Relaxed structures from a DFT study of S substituting for Sc at the metastable form of the coincidence interface of Al3Sc(111) with N-terminated wurtzite AlN(000-1)

They can include metastable forms and reference structures, such as a clean host or a free molecule. Learned potentials proposed many of the starting structures, and made any amorphous part.

A periodic cell (Al133N52SSc26), relaxed in r2SCAN with the first 42 atoms held:
212
Lattice="11.5584 0 0 -5.7792 10.0099 0 0.3894 -1.8111 26.6901" pbc="T T T"
Al 9.42 2.101 21.526
N 1.853 -0.724 21.648
N 4.977 0.054 21.647
N 8.051 0.807 21.589
N -0.331 1.564 21.59
N 5.889 3.166 21.634
N -2.583 3.933 21.593
N 0.543 4.616 21.643
N 3.635 5.432 21.63
N -1.694 6.969 21.648
N 4.478 8.525 21.636
N 2.796 2.352 21.708
N 6.724 6.248 21.71
N 1.389 7.705 21.703
Al 0.049 -0.235 22.244
Al 3.196 0.533 22.243
Al 6.301 1.373 22.24
Al -1.216 5.163 22.246
Al 1.875 5.885 22.248
Al 4.902 6.737 22.244
Al -3.457 7.501 22.243
Al -0.384 8.271 22.239
Al 8.496 -0.977 22.255
Al 0.986 2.839 22.268
Al 4.128 3.683 22.251
Al 7.207 4.435 22.262
Al 2.168 -0.406 24.785
Al 5.074 -0.422 24.788
Al 5.026 4.549 24.825
Al 2.16 4.64 24.823
Al -2.169 7.077 24.792
Al 3.672 7.075 24.819
Al 8.001 -0.41 24.886
Al 10.89 -0.394 24.856
Al 6.504 2.029 24.861
Al 0.692 2.117 24.888
Sc 3.564 2.085 24.885
Al 7.94 4.536 24.891
Al -0.761 4.61 24.861
Sc 6.538 7.043 24.883
Sc 0.753 7.132 24.888
Sc 9.395 2.08 24.975
Al 3.252 2.245 0.545
Al 4.689 4.739 0.523
Al 1.789 4.779 0.544
Al 6.123 7.236 0.543
Al 0.345 7.263 0.529
Al -3.971 9.769 0.538
Al -1.1 9.76 0.542
Al 1.827 9.756 0.541
Al 4.707 9.765 0.52
Sc 6.146 2.218 0.581
Al 9.047 2.243 0.577
Sc 0.384 2.278 0.581
Al 7.563 4.741 0.577
Al -1.091 4.778 0.577
Sc -2.564 7.268 0.584
Sc 3.248 7.259 0.586
Al 0.38 0.613 2.926
Sc 3.262 0.606 2.927
Al 6.157 0.6 2.931
Sc 9.054 0.596 2.913
Al -1.067 3.114 2.944
Al 1.822 3.117 2.926
Al 4.707 3.105 2.929
Al 7.601 3.105 2.939
Sc 0.375 5.622 2.93
Al 3.258 5.616 2.938
Sc 6.142 5.612 2.921
Al -3.962 8.112 2.928
Al -1.076 8.118 2.937
Al 1.823 8.114 2.942
Al 4.707 8.108 2.927
Al -2.521 5.616 2.95
Al 1.822 1.466 5.293
Al 4.726 1.463 5.291
Al 7.627 1.453 5.282
Al 10.499 1.454 5.299
Al 0.392 3.98 5.31
Sc 3.273 3.967 5.301
Al 6.167 3.981 5.282
Sc 9.061 3.972 5.333
Al -1.048 6.473 5.322
Al 1.832 6.475 5.325
Al 4.713 6.476 5.308
Al 7.599 6.469 5.314
Al -2.502 8.966 5.305
Sc 0.388 8.97 5.319
Al 3.279 8.962 5.308
Sc 6.169 8.965 5.277
Al 7.629 -0.175 7.643
Al 10.539 -0.184 7.65
Sc 6.242 2.338 7.607
Al 4.776 4.859 7.621
Al 1.879 -0.15 7.661
Al 4.709 -0.131 7.715
Sc 0.39 2.347 7.662
Al 3.302 2.267 7.685
Al 9.09 2.326 7.688
Al -1.039 4.839 7.715
Al 1.851 4.819 7.715
Al 7.639 4.834 7.718
Sc -2.506 7.322 7.681
Al 0.377 7.344 7.731
Al 6.182 7.363 7.696
Sc 3.269 7.335 7.755
Al 4.783 3.147 9.787
Al 0.532 0.724 9.933
Sc 9.088 0.633 10.01
Al 6.175 0.661 9.974
Al 1.994 3.114 9.987
Al -1.156 8.359 9.983
Al 7.676 3.132 10.127
Al -1.033 3.169 10.147
Sc 0.393 5.635 10.138
Al 3.324 5.618 10.092
Al -2.488 5.664 10.065
Sc 6.215 5.722 10.12
Al 4.735 8.218 10.051
Al -3.975 8.375 10.052
Al 1.673 8.223 10.258
S 5.079 1.736 11.755
Sc 3.025 0.394 12.046
Sc 0.073 -0.548 12.33
Al 0.773 2.627 12.33
Sc 3.789 3.798 12.287
Al -0.493 7.66 12.349
Al 9.293 2.166 12.415
Al 7.447 4.506 12.425
Al 1.967 6.237 12.412
Al 4.757 6.681 12.439
Al -3.396 7.248 12.399
Al 3.014 8.998 12.419
Al -1.379 4.985 12.457
N 3.149 0.485 14.205
N -0.386 8.178 14.21
N 9.382 2.052 14.34
N 0.93 2.833 14.268
N 7.165 4.366 14.327
N 1.846 5.944 14.32
N -3.514 7.415 14.331
N 2.714 9.018 14.34
N 0.058 -0.258 14.4
N 4.029 3.625 14.35
N -1.255 5.113 14.383
N 4.943 6.678 14.377
N 6.281 1.288 14.714
Al 4.949 0.006 14.803
Al 2.727 2.281 14.813
Al 0.529 4.634 14.843
Al 1.856 -0.777 14.855
Al 8.038 0.789 14.91
Al -0.4 1.541 14.871
Al 5.823 3.075 14.87
Al 8.941 3.838 14.882
Al 3.61 5.412 14.903
Al 6.708 6.154 14.874
Al -1.722 6.918 14.857
Al 1.383 7.742 14.855
Al 4.486 8.475 14.89
N 4.89 -0.049 16.743
N 2.734 2.304 16.724
N 0.533 4.632 16.749
N 1.846 -0.766 16.758
N 8.131 0.779 16.846
N -0.378 1.573 16.795
N 5.821 3.169 16.787
N -2.606 3.855 16.809
N 3.603 5.421 16.792
N 6.731 6.188 16.77
N -1.714 6.94 16.753
N 1.375 7.726 16.752
N 4.496 8.475 16.785
Al 6.26 1.302 17.095
Al 8.505 -1.025 17.315
Al 0.067 -0.256 17.27
Al 3.17 0.516 17.302
Al 0.986 2.844 17.289
Al 4.054 3.615 17.295
Al 7.156 4.402 17.311
Al -1.248 5.153 17.276
Al 1.833 5.936 17.309
Al 4.955 6.69 17.315
Al -3.49 7.457 17.304
Al -0.397 8.23 17.315
Al 9.411 2.072 17.361
N 6.258 1.321 19.119
N 8.49 -1.037 19.211
N 0.078 -0.255 19.179
N 3.173 0.546 19.21
N 1.006 2.851 19.191
N 4.064 3.623 19.204
N 7.171 4.436 19.208
N -1.234 5.184 19.18
N 1.841 5.931 19.209
N 4.957 6.707 19.216
N -3.482 7.469 19.212
N -0.373 8.242 19.217
N 9.418 2.093 19.349
Al 1.856 -0.746 19.743
Al 4.962 0.046 19.722
Al 7.977 0.743 19.655
Al -0.265 1.537 19.685
Al 5.854 3.114 19.714
Al -2.614 3.992 19.686
Al 0.532 4.637 19.747
Al 3.625 5.418 19.736
Al -1.699 6.97 19.747
Al 4.497 8.498 19.742
Al 2.774 2.341 19.775
Al 6.723 6.219 19.777
Al 1.386 7.703 19.777

A periodic cell (Al133N52SSc26), relaxed in r2SCAN with the first 42 atoms held:
212
Lattice="11.5584 0 0 -5.7792 10.0099 0 0.3894 -1.8111 26.6901" pbc="T T T"
Al 9.42 2.101 21.526
N 1.853 -0.724 21.648
N 4.977 0.054 21.647
N 8.051 0.807 21.589
N -0.331 1.564 21.59
N 5.889 3.166 21.634
N -2.583 3.933 21.593
N 0.543 4.616 21.643
N 3.635 5.432 21.63
N -1.694 6.969 21.648
N 4.478 8.525 21.636
N 2.796 2.352 21.708
N 6.724 6.248 21.71
N 1.389 7.705 21.703
Al 0.049 -0.235 22.244
Al 3.196 0.533 22.243
Al 6.301 1.373 22.24
Al -1.216 5.163 22.246
Al 1.875 5.885 22.248
Al 4.902 6.737 22.244
Al -3.457 7.501 22.243
Al -0.384 8.271 22.239
Al 8.496 -0.977 22.255
Al 0.986 2.839 22.268
Al 4.128 3.683 22.251
Al 7.207 4.435 22.262
Al 2.168 -0.406 24.785
Al 5.074 -0.422 24.788
Al 5.026 4.549 24.825
Al 2.16 4.64 24.823
Al -2.169 7.077 24.792
Al 3.672 7.075 24.819
Al 8.001 -0.41 24.886
Al 10.89 -0.394 24.856
Al 6.504 2.029 24.861
Al 0.692 2.117 24.888
Sc 3.564 2.085 24.885
Al 7.94 4.536 24.891
Al -0.761 4.61 24.861
Sc 6.538 7.043 24.883
Sc 0.753 7.132 24.888
Sc 9.395 2.08 24.975
Al 3.228 2.24 0.536
Al 4.665 4.735 0.516
Al 1.765 4.773 0.536
Al 6.099 7.228 0.533
Al 0.32 7.257 0.52
Al 1.803 9.75 0.534
Al -3.995 9.763 0.532
Al -1.123 9.753 0.531
Al 4.684 9.76 0.513
Sc 6.122 2.211 0.566
Al 9.024 2.236 0.568
Sc 0.36 2.272 0.573
Al 7.54 4.735 0.567
Al -1.114 4.773 0.572
Sc -2.59 7.263 0.574
Sc 3.224 7.254 0.578
Al 0.337 0.603 2.917
Sc 3.217 0.594 2.908
Al 6.112 0.586 2.906
Sc 9.013 0.583 2.901
Al -1.108 3.104 2.928
Al 1.777 3.107 2.91
Al 4.658 3.097 2.902
Al 7.558 3.095 2.915
Al -2.566 5.61 2.933
Sc 0.331 5.614 2.915
Al 3.214 5.608 2.925
Sc 6.099 5.602 2.905
Al -4.008 8.102 2.916
Al -1.123 8.104 2.918
Al 1.78 8.102 2.925
Al 4.666 8.098 2.918
Al 4.654 1.446 5.246
Al 7.565 1.433 5.243
Al 6.096 3.974 5.24
Al 1.761 1.448 5.273
Al 10.435 1.436 5.281
Al 0.325 3.965 5.284
Sc 3.205 3.956 5.277
Sc 8.988 3.955 5.299
Al -1.117 6.455 5.303
Al 1.77 6.46 5.311
Al 4.652 6.468 5.297
Al 7.532 6.457 5.298
Al -2.575 8.937 5.278
Sc 0.325 8.946 5.283
Al 3.221 8.94 5.292
Sc 6.107 8.954 5.276
Sc 6.136 2.33 7.502
Al 4.598 -0.185 7.618
Al 7.558 -0.186 7.59
Sc 0.308 2.328 7.621
Al 3.214 2.254 7.644
Al 4.692 4.859 7.588
Al 1.796 -0.169 7.664
Al 10.446 -0.195 7.65
Al 8.991 2.315 7.657
Al -1.125 4.81 7.677
Al 1.771 4.811 7.685
Al 7.548 4.811 7.683
Sc -2.598 7.285 7.678
Al 0.296 7.309 7.702
Al 6.098 7.347 7.699
Sc 3.187 7.324 7.764
Al 5.991 0.602 9.695
Al 4.689 3.122 9.721
Al 0.411 0.718 9.906
Al 1.864 3.106 9.948
Al -1.208 8.239 9.933
Sc 8.936 0.623 10.027
Al 7.562 3.104 10.023
Al -1.154 3.162 10.03
Al -2.565 5.562 10.041
Sc 0.337 5.601 10.104
Al 3.256 5.577 10.084
Sc 6.134 5.686 10.116
Al 4.668 8.218 10.075
Al -4.011 8.377 10.061
Al 1.559 8.236 10.311
S 4.342 1.383 11.385
Sc 0.178 -0.555 12.318
Sc 6.636 1.311 12.311
Al 0.677 2.695 12.309
Sc 3.743 3.712 12.256
Al -3.315 7.213 12.35
Al -0.472 7.656 12.342
Al 9.439 2.218 12.441
Al 7.44 4.394 12.434
Al -1.366 4.986 12.441
Al 1.961 6.211 12.403
Al 4.745 6.674 12.438
Al 3.049 8.937 12.442
N 0.978 2.839 14.25
N -0.357 8.189 14.207
N 4.066 3.613 14.326
N 1.863 5.936 14.32
N -3.496 7.442 14.275
N 0.106 -0.256 14.396
N 6.345 1.293 14.365
N 9.438 2.058 14.389
N 7.201 4.38 14.364
N -1.24 5.125 14.378
N 4.963 6.679 14.371
N 2.748 9.017 14.375
N 3.193 0.511 14.536
Al 4.941 0.006 14.814
Al 0.548 4.631 14.839
Al -1.708 6.935 14.841
Al 1.909 -0.75 14.891
Al 8.115 0.787 14.931
Al -0.339 1.54 14.874
Al 2.756 2.27 14.857
Al 5.845 3.101 14.857
Al -2.58 3.85 14.897
Al 3.634 5.403 14.886
Al 6.737 6.176 14.858
Al 1.408 7.731 14.855
Al 4.534 8.482 14.888
N 0.543 4.637 16.748
N -1.698 6.961 16.744
N 1.851 -0.793 16.799
N 5.015 -0.009 16.751
N 8.109 0.8 16.837
N -0.35 1.572 16.806
N 2.744 2.359 16.769
N 5.855 3.108 16.763
N -2.582 3.864 16.82
N 3.634 5.417 16.782
N 6.749 6.186 16.761
N 1.402 7.715 16.752
N 4.515 8.484 16.787
Al 3.204 0.527 17.205
Al 8.519 -1.029 17.306
Al 0.091 -0.258 17.289
Al 6.291 1.306 17.28
Al 1.001 2.858 17.309
Al 4.075 3.617 17.302
Al 7.177 4.399 17.294
Al -1.229 5.17 17.276
Al 1.858 5.927 17.304
Al 4.974 6.695 17.309
Al -3.477 7.453 17.321
Al -0.36 8.236 17.313
Al 9.437 2.081 17.355
N 8.5 -1.031 19.203
N 0.086 -0.253 19.192
N 3.196 0.546 19.172
N 6.277 1.328 19.184
N 1.012 2.856 19.205
N 4.091 3.629 19.207
N 7.176 4.433 19.196
N -1.223 5.188 19.18
N 1.855 5.93 19.206
N 4.968 6.709 19.212
N -3.469 7.46 19.223
N -0.361 8.243 19.216
N 9.424 2.09 19.345
Al 1.875 -0.74 19.729
Al 4.955 0.038 19.733
Al 8.002 0.737 19.682
Al -0.255 1.538 19.69
Al 5.864 3.133 19.741
Al -2.605 3.994 19.682
Al 3.637 5.42 19.738
Al 4.51 8.499 19.743
Al 2.789 2.335 19.76
Al 0.542 4.639 19.751
Al 6.731 6.22 19.779
Al -1.689 6.97 19.751
Al 1.396 7.702 19.777

A periodic cell (Al133N52SSc26), relaxed in r2SCAN with the first 42 atoms held:
212
Lattice="11.5584 0 0 -5.7792 10.0099 0 0.3894 -1.8111 26.6901" pbc="T T T"
Al 9.42 2.101 21.526
N 1.853 -0.724 21.648
N 4.977 0.054 21.647
N 8.051 0.807 21.589
N -0.331 1.564 21.59
N 5.889 3.166 21.634
N -2.583 3.933 21.593
N 0.543 4.616 21.643
N 3.635 5.432 21.63
N -1.694 6.969 21.648
N 4.478 8.525 21.636
N 2.796 2.352 21.708
N 6.724 6.248 21.71
N 1.389 7.705 21.703
Al 0.049 -0.235 22.244
Al 3.196 0.533 22.243
Al 6.301 1.373 22.24
Al -1.216 5.163 22.246
Al 1.875 5.885 22.248
Al 4.902 6.737 22.244
Al -3.457 7.501 22.243
Al -0.384 8.271 22.239
Al 8.496 -0.977 22.255
Al 0.986 2.839 22.268
Al 4.128 3.683 22.251
Al 7.207 4.435 22.262
Al 2.168 -0.406 24.785
Al 5.074 -0.422 24.788
Al 5.026 4.549 24.825
Al 2.16 4.64 24.823
Al -2.169 7.077 24.792
Al 3.672 7.075 24.819
Al 8.001 -0.41 24.886
Al 10.89 -0.394 24.856
Al 6.504 2.029 24.861
Al 0.692 2.117 24.888
Sc 3.564 2.085 24.885
Al 7.94 4.536 24.891
Al -0.761 4.61 24.861
Sc 6.538 7.043 24.883
Sc 0.753 7.132 24.888
Sc 9.395 2.08 24.975
Al 3.229 2.241 0.541
Al 4.665 4.736 0.522
Al 1.768 4.774 0.541
Al 6.098 7.229 0.539
Al 0.321 7.258 0.521
Al -3.995 9.766 0.536
Al -1.123 9.756 0.536
Al 1.805 9.754 0.539
Al 4.683 9.763 0.517
Sc 6.12 2.215 0.576
Al 9.023 2.236 0.574
Sc 0.361 2.275 0.58
Al 7.539 4.735 0.572
Al -1.116 4.774 0.575
Sc -2.589 7.265 0.579
Sc 3.224 7.254 0.583
Al 0.338 0.608 2.922
Sc 3.22 0.6 2.917
Al 6.11 0.595 2.921
Sc 9.008 0.589 2.916
Al -1.109 3.108 2.937
Al 1.782 3.113 2.927
Al 4.661 3.097 2.928
Al 7.553 3.099 2.932
Al -2.567 5.609 2.94
Sc 0.33 5.617 2.917
Al 3.216 5.605 2.939
Sc 6.097 5.599 2.914
Al -4.01 8.104 2.919
Al -1.122 8.108 2.921
Al 1.78 8.104 2.927
Al 4.665 8.098 2.922
Al 4.662 1.448 5.292
Al 7.552 1.442 5.278
Al 10.433 1.444 5.284
Al 1.77 1.454 5.287
Al 0.332 3.979 5.292
Sc 3.218 3.952 5.329
Al 6.1 3.971 5.292
Sc 8.99 3.959 5.317
Al -1.115 6.459 5.302
Al 1.771 6.457 5.313
Al 4.659 6.457 5.309
Al 7.534 6.458 5.303
Al -2.57 8.942 5.28
Sc 0.325 8.948 5.273
Al 3.221 8.945 5.292
Sc 6.104 8.957 5.271
Al 1.796 -0.155 7.636
Al 4.593 -0.193 7.634
Al 7.551 -0.198 7.61
Al 10.449 -0.187 7.644
Sc 0.302 2.342 7.608
Sc 6.128 2.325 7.61
Al 8.991 2.309 7.668
Al -1.121 4.825 7.683
Al 1.768 4.819 7.688
Al 4.692 4.845 7.675
Al 7.553 4.824 7.706
Sc -2.586 7.289 7.688
Al 0.304 7.326 7.685
Sc 3.21 7.311 7.734
Al 6.112 7.354 7.683
Al 3.225 2.26 7.767
Al 6.023 0.478 9.742
Al 0.456 0.775 9.908
Al 4.681 3.198 9.937
Sc 8.967 0.638 10.028
Al -1.146 3.177 10.019
Al 1.857 3.183 9.954
Al 4.654 8.245 10.048
Al -4.012 8.441 10.04
Al 7.585 3.158 10.091
Al -2.527 5.641 10.136
Sc 0.328 5.641 10.089
Sc 6.195 5.799 10.101
Al -1.269 8.208 10.077
Al 1.662 8.176 10.111
Al 3.296 5.61 10.234
Sc 3.237 0.287 12.08
S 4.237 2.545 12.053
Sc 0.031 -0.482 12.314
Sc 6.428 1.412 12.326
Al 0.657 2.735 12.303
Al -3.557 7.256 12.337
Al 9.383 2.235 12.435
Al 7.5 4.486 12.416
Al -1.258 4.938 12.419
Al 1.822 6.207 12.414
Al 4.752 6.711 12.407
Al -0.09 8.414 12.41
Al 2.859 8.975 12.455
N 3.19 0.474 14.229
N 0.971 2.835 14.223
N 7.203 4.376 14.322
N -1.222 5.144 14.339
N 1.875 5.935 14.305
N 4.943 6.669 14.326
N -3.475 7.407 14.265
N -0.345 8.199 14.31
N 0.081 -0.259 14.386
N 6.351 1.316 14.404
N 9.426 2.066 14.379
N 2.751 9.018 14.404
Al 1.883 -0.781 14.835
Al 4.975 0.019 14.819
Al 2.769 2.303 14.819
N 4.079 3.617 14.823
Al 0.563 4.633 14.832
Al 6.722 6.156 14.846
Al -1.681 6.934 14.837
Al 8.107 0.796 14.934
Al -0.353 1.55 14.872
Al 5.854 3.116 14.921
Al -2.573 3.865 14.88
Al 3.629 5.393 14.922
Al 1.423 7.72 14.891
Al 4.518 8.467 14.896
N 1.873 -0.784 16.743
N 4.964 0.018 16.739
N 0.553 4.633 16.741
N 6.744 6.185 16.749
N -1.698 6.953 16.744
N 8.111 0.792 16.846
N -0.368 1.57 16.796
N 2.687 2.249 16.751
N 5.942 3.098 16.822
N -2.566 3.876 16.806
N 3.612 5.495 16.826
N 1.398 7.724 16.777
N 4.529 8.487 16.788
Al 4.07 3.607 17.074
Al 8.529 -1.028 17.312
Al 0.098 -0.252 17.271
Al 3.183 0.517 17.299
Al 6.298 1.308 17.293
Al 0.994 2.839 17.304
Al 7.199 4.405 17.317
Al -1.218 5.168 17.279
Al 1.854 5.939 17.331
Al 4.972 6.702 17.332
Al -3.475 7.45 17.302
Al -0.373 8.245 17.299
Al 9.428 2.085 17.352
N 4.082 3.622 19.134
N 8.507 -1.033 19.209
N 0.095 -0.251 19.179
N 3.191 0.535 19.21
N 6.275 1.312 19.195
N 1.008 2.856 19.202
N 7.188 4.445 19.211
N -1.221 5.19 19.182
N 1.844 5.93 19.225
N 4.978 6.713 19.228
N -3.471 7.468 19.21
N -0.365 8.249 19.208
N 9.424 2.092 19.345
Al 1.869 -0.746 19.744
Al 4.96 0.034 19.745
Al 8.003 0.735 19.682
Al -0.254 1.538 19.688
Al 2.798 2.354 19.741
Al 5.844 3.137 19.707
Al -2.602 3.997 19.688
Al 3.641 5.399 19.708
Al -1.689 6.973 19.744
Al 4.514 8.498 19.744
Al 0.541 4.638 19.753
Al 6.735 6.223 19.783
Al 1.396 7.703 19.774

A periodic cell (Al133N52SSc26), relaxed in r2SCAN with the first 42 atoms held:
212
Lattice="11.5584 0 0 -5.7792 10.0099 0 0.3894 -1.8111 26.6901" pbc="T T T"
Al 9.42 2.101 21.526
N 1.853 -0.724 21.648
N 4.977 0.054 21.647
N 8.051 0.807 21.589
N -0.331 1.564 21.59
N 5.889 3.166 21.634
N -2.583 3.933 21.593
N 0.543 4.616 21.643
N 3.635 5.432 21.63
N -1.694 6.969 21.648
N 4.478 8.525 21.636
N 2.796 2.352 21.708
N 6.724 6.248 21.71
N 1.389 7.705 21.703
Al 0.049 -0.235 22.244
Al 3.196 0.533 22.243
Al 6.301 1.373 22.24
Al -1.216 5.163 22.246
Al 1.875 5.885 22.248
Al 4.902 6.737 22.244
Al -3.457 7.501 22.243
Al -0.384 8.271 22.239
Al 8.496 -0.977 22.255
Al 0.986 2.839 22.268
Al 4.128 3.683 22.251
Al 7.207 4.435 22.262
Al 2.168 -0.406 24.785
Al 5.074 -0.422 24.788
Al 5.026 4.549 24.825
Al 2.16 4.64 24.823
Al -2.169 7.077 24.792
Al 3.672 7.075 24.819
Al 8.001 -0.41 24.886
Al 10.89 -0.394 24.856
Al 6.504 2.029 24.861
Al 0.692 2.117 24.888
Sc 3.564 2.085 24.885
Al 7.94 4.536 24.891
Al -0.761 4.61 24.861
Sc 6.538 7.043 24.883
Sc 0.753 7.132 24.888
Sc 9.395 2.08 24.975
Al 3.229 2.203 0.541
Al 1.767 4.736 0.547
Al 4.667 4.7 0.525
Al 0.321 7.223 0.522
Al 6.099 7.195 0.542
Al -3.996 9.729 0.543
Al -1.123 9.718 0.54
Al 1.806 9.716 0.539
Al 4.684 9.726 0.521
Sc 0.36 2.235 0.585
Sc 6.121 2.178 0.577
Al 9.025 2.203 0.573
Al -1.114 4.736 0.581
Al 7.538 4.699 0.577
Sc -2.591 7.227 0.582
Sc 3.226 7.217 0.584
Al 0.335 0.537 2.94
Sc 3.219 0.532 2.924
Al 6.112 0.526 2.922
Sc 9.008 0.523 2.912
Al -1.109 3.036 2.946
Al 1.778 3.039 2.933
Al 4.662 3.028 2.926
Al 7.557 3.03 2.937
Al -2.566 5.541 2.944
Sc 0.333 5.547 2.93
Al 3.217 5.54 2.937
Sc 6.097 5.531 2.925
Al -4.016 8.04 2.931
Al -1.125 8.041 2.926
Al 1.78 8.039 2.928
Al 4.665 8.034 2.939
Al 7.558 1.344 5.283
Al 1.769 1.357 5.309
Al 4.665 1.352 5.29
Al 10.439 1.351 5.301
Al 0.336 3.862 5.312
Sc 3.218 3.854 5.304
Al 6.1 3.867 5.296
Sc 8.996 3.864 5.325
Al -1.108 6.352 5.311
Al 1.772 6.359 5.323
Al 4.659 6.355 5.318
Al 7.531 6.36 5.307
Al -2.573 8.847 5.29
Sc 0.32 8.851 5.277
Al 3.217 8.851 5.296
Sc 6.103 8.864 5.324
Al 7.514 -0.33 7.631
Sc 6.138 2.183 7.615
Al 1.809 -0.284 7.737
Al 4.592 -0.333 7.652
Al 10.392 -0.3 7.655
Al 3.245 2.126 7.701
Sc 0.315 2.205 7.678
Al 8.992 2.205 7.678
Al -1.106 4.684 7.712
Al 1.785 4.679 7.699
Al 4.666 4.67 7.693
Al 7.527 4.694 7.691
Sc -2.574 7.141 7.652
Al 0.309 7.185 7.688
Sc 3.214 7.191 7.726
Al 6.1 7.195 7.7
Al 5.921 0.296 9.85
Al 0.26 0.467 9.925
Sc 8.848 0.56 9.995
Al 4.701 2.762 10.009
Al 1.984 2.99 9.997
Al -4.04 8.148 9.951
Al -1.119 2.995 10.133
Al 7.595 3.083 10.061
Al -2.573 5.496 10.087
Sc 0.359 5.462 10.127
Al 3.25 5.508 10.058
Sc 6.094 5.562 10.125
Al -1.295 8.03 10.075
Al 1.658 8.02 10.079
Al 4.609 8.148 10.233
Sc 3.247 0.5 12.022
S 0.757 0.541 12.124
Sc 6.382 1.515 12.282
Sc 3.685 3.846 12.309
Al -3.451 7.179 12.287
Al 9.221 2.251 12.411
Al 0.796 2.861 12.385
Al 7.438 4.449 12.442
Al -1.319 4.942 12.43
Al 1.885 6.259 12.426
Al 4.748 6.597 12.412
Al -0.056 8.473 12.39
Al 2.723 9.062 12.428
N 3.221 0.567 14.197
N -3.477 7.487 14.189
N 9.433 2.108 14.344
N 0.946 2.908 14.306
N -1.243 5.185 14.342
N 1.852 5.994 14.347
N 4.958 6.761 14.317
N -0.353 8.26 14.29
N 8.552 -0.945 14.361
N 6.329 1.382 14.371
N 4.061 3.669 14.351
N 7.19 4.439 14.366
Al 1.872 -0.704 14.83
Al 4.973 0.073 14.811
Al 2.739 2.335 14.825
Al 6.733 6.244 14.837
Al -1.691 6.991 14.818
N 0.085 -0.196 14.886
Al 8.108 0.844 14.898
Al -0.37 1.596 14.932
Al 5.841 3.173 14.881
Al -2.583 3.901 14.882
Al 0.536 4.699 14.864
Al 3.628 5.477 14.887
Al 1.422 7.783 14.88
Al 4.533 8.54 14.934
N 4.982 0.058 16.73
N 2.746 2.343 16.732
N 6.746 6.245 16.742
N -1.695 6.981 16.728
N 1.975 -0.752 16.761
N 8.101 0.839 16.82
N 5.854 3.158 16.775
N -2.592 3.912 16.807
N 0.544 4.689 16.763
N 3.631 5.442 16.78
N 1.394 7.763 16.769
N 4.457 8.459 16.832
N -0.386 1.689 16.861
Al 0.102 -0.222 17.053
Al 8.511 -0.993 17.325
Al 3.213 0.557 17.304
Al 6.292 1.351 17.272
Al 0.995 2.9 17.312
Al 4.067 3.64 17.29
Al 7.177 4.453 17.288
Al -1.233 5.202 17.283
Al 1.857 5.973 17.311
Al 4.964 6.72 17.332
Al -3.456 7.495 17.313
Al -0.376 8.275 17.291
Al 9.416 2.131 17.373
N 0.098 -0.238 19.113
N 8.491 -1.003 19.218
N 3.198 0.571 19.212
N 6.271 1.347 19.179
N 1.026 2.881 19.209
N 4.083 3.644 19.198
N 7.176 4.458 19.193
N -1.226 5.207 19.185
N 1.856 5.954 19.212
N 4.971 6.715 19.227
N -3.47 7.48 19.218
N -0.37 8.27 19.203
N 9.408 2.112 19.357
Al -0.253 1.538 19.647
Al 1.85 -0.723 19.716
Al 4.96 0.054 19.744
Al 7.996 0.757 19.686
Al 5.861 3.153 19.734
Al -2.608 4.011 19.689
Al 0.543 4.657 19.75
Al 3.636 5.437 19.74
Al -1.693 6.99 19.748
Al 4.525 8.531 19.71
Al 2.785 2.36 19.777
Al 6.733 6.239 19.78
Al 1.394 7.725 19.773
